Relaxed structures: P63/mmc Zn(0001) on P4/mmm FePt(001)

6 cells of Zn(0001) on 5 of FePt(001), with [11-20] along [100]; the film is strained by +3.8% and −0.1% in the plane and −4.2% along its normal. The learned potential PET-MAD placed the film on the substrate, for up to three pairs of terminations. DFT then relaxed up to 6 Å on each side of the interface, with the rest of the substrate held and the rest of the film rigid, and the same atoms of each slab alone.

The interface (Fe20Pt20Zn30), relaxed in r2SCAN+rVV10:
70
Lattice="2.7272 0 0 0 13.636 0 0 0 38.4" pbc="T T F"
Pt 1.364 1.364 7.117
Pt 1.364 4.091 7.117
Pt 1.364 6.818 7.117
Pt 1.364 9.545 7.117
Pt 1.364 12.272 7.117
Fe 0 0 8.971
Fe 0 2.727 8.971
Fe 0 5.454 8.971
Fe 0 8.182 8.971
Fe 0 10.909 8.971
Pt 1.364 1.364 10.826
Pt 1.364 4.091 10.826
Pt 1.364 6.818 10.826
Pt 1.364 9.545 10.826
Pt 1.364 12.272 10.826
Fe 0 0 12.681
Fe 0 2.727 12.681
Fe 0 5.454 12.681
Fe 0 8.182 12.681
Fe 0 10.909 12.681
Pt 1.364 1.364 14.535
Pt 1.364 4.091 14.535
Pt 1.364 6.818 14.535
Pt 1.364 9.545 14.535
Pt 1.364 12.272 14.535
Fe 2.723 2.711 16.343
Fe 0.004 5.465 16.344
Fe 0.004 8.26 16.394
Fe 2.722 13.551 16.405
Fe 2.726 10.92 16.451
Pt 1.35 1.377 18.151
Pt 1.364 4.09 18.177
Pt 1.376 6.806 18.151
Pt 1.369 9.538 18.345
Pt 1.353 12.275 18.383
Fe 2.705 0.247 20.032
Fe 2.722 2.76 20.035
Fe 0.004 5.422 20.023
Fe 0.02 7.965 20.028
Fe 2.722 10.866 20.171
Zn 1.358 9.186 21.749
Zn 1.357 12.606 21.672
Zn 1.359 4.089 21.818
Zn 1.301 1.524 21.928
Zn 1.432 6.648 21.884
Zn 2.724 10.94 22.916
Zn 0.189 7.483 24.028
Zn 2.013 5.222 24.148
Zn 2.541 0.849 24.204
Zn 0.929 3.054 24.229
Zn 1.414 9.545 24.558
Zn 1.293 12.343 24.553
Zn 1.279 1.803 26.659
Zn 2.642 4.075 26.659
Zn 1.279 6.348 26.659
Zn 2.642 8.621 26.659
Zn 1.279 10.893 26.659
Zn 2.642 13.166 26.659
Zn 2.637 1.045 28.89
Zn 1.274 3.317 28.89
Zn 2.637 5.59 28.89
Zn 1.274 7.863 28.89
Zn 2.637 10.135 28.89
Zn 1.274 12.408 28.89
Zn 1.267 1.803 31.208
Zn 2.631 4.076 31.208
Zn 1.267 6.348 31.208
Zn 2.631 8.621 31.208
Zn 1.267 10.894 31.208
Zn 2.631 13.166 31.208

The strained slab of P63/mmc Zn(0001) alone (Zn30), relaxed in r2SCAN+rVV10:
30
Lattice="2.7272 0 0 0 13.636 0 0 0 22.4" pbc="T T F"
Zn 1.264 1.813 6.514
Zn 2.627 4.085 6.514
Zn 1.264 6.358 6.514
Zn 2.627 8.631 6.514
Zn 1.264 10.903 6.514
Zn 2.627 13.176 6.514
Zn 2.628 1.058 8.874
Zn 1.264 3.331 8.874
Zn 2.628 5.604 8.874
Zn 1.264 7.876 8.874
Zn 2.628 10.149 8.874
Zn 1.264 12.422 8.874
Zn 1.266 1.82 11.199
Zn 2.63 4.093 11.199
Zn 1.266 6.365 11.199
Zn 2.63 8.638 11.199
Zn 1.266 10.911 11.199
Zn 2.63 13.183 11.199
Zn 2.625 1.062 13.43
Zn 1.261 3.335 13.43
Zn 2.625 5.607 13.43
Zn 1.261 7.88 13.43
Zn 2.625 10.153 13.43
Zn 1.261 12.425 13.43
Zn 1.255 1.821 15.748
Zn 2.618 4.093 15.748
Zn 1.255 6.366 15.748
Zn 2.618 8.638 15.748
Zn 1.255 10.911 15.748
Zn 2.618 13.184 15.748

The interface (Fe20Pt20Zn30), relaxed in r2SCAN+rVV10:
70
Lattice="2.7272 0 0 0 13.636 0 0 0 38.4" pbc="T T F"
Fe 0 0 7.129
Fe 0 2.727 7.129
Fe 0 5.454 7.129
Fe 0 8.182 7.129
Fe 0 10.909 7.129
Pt 1.364 1.364 8.983
Pt 1.364 4.091 8.983
Pt 1.364 6.818 8.983
Pt 1.364 9.545 8.983
Pt 1.364 12.272 8.983
Fe 0 0 10.838
Fe 0 2.727 10.838
Fe 0 5.454 10.838
Fe 0 8.182 10.838
Fe 0 10.909 10.838
Pt 1.364 1.364 12.692
Pt 1.364 4.091 12.692
Pt 1.364 6.818 12.692
Pt 1.364 9.545 12.692
Pt 1.364 12.272 12.692
Fe 0 0 14.547
Fe 0 2.727 14.547
Fe 0 5.454 14.547
Fe 0 8.182 14.547
Fe 0 10.909 14.547
Pt 1.364 1.357 16.398
Pt 1.364 4.088 16.381
Pt 1.364 6.821 16.378
Pt 1.364 9.551 16.399
Pt 1.363 12.272 16.402
Fe 0.001 2.731 18.22
Fe 0 5.458 18.218
Fe 0 8.17 18.223
Fe 0 10.928 18.273
Fe 0 13.621 18.276
Pt 1.364 1.387 20.041
Pt 1.364 4.104 20.029
Pt 1.364 6.802 20.034
Pt 1.364 9.524 20.038
Pt 1.363 12.273 20.124
Zn 2.725 2.97 21.947
Zn 2.726 7.897 21.951
Zn 1.347 5.429 22.234
Zn 2.726 12.235 22.318
Zn 1.361 0.762 22.447
Zn 1.362 10.066 22.461
Zn 1.359 2.47 24.424
Zn 2.721 4.681 24.424
Zn 1.359 6.942 24.388
Zn 2.724 9.161 24.514
Zn 2.724 0.16 24.566
Zn 1.36 11.504 24.557
Zn 1.361 0.889 26.714
Zn 2.724 3.162 26.714
Zn 1.361 5.435 26.714
Zn 2.724 7.707 26.714
Zn 1.361 9.98 26.714
Zn 2.724 12.253 26.714
Zn 2.719 0.131 28.944
Zn 1.356 2.404 28.944
Zn 2.719 4.677 28.944
Zn 1.356 6.949 28.944
Zn 2.719 9.222 28.944
Zn 1.356 11.495 28.944
Zn 1.349 0.89 31.263
Zn 2.713 3.162 31.263
Zn 1.349 5.435 31.263
Zn 2.713 7.708 31.263
Zn 1.349 9.98 31.263
Zn 2.713 12.253 31.263
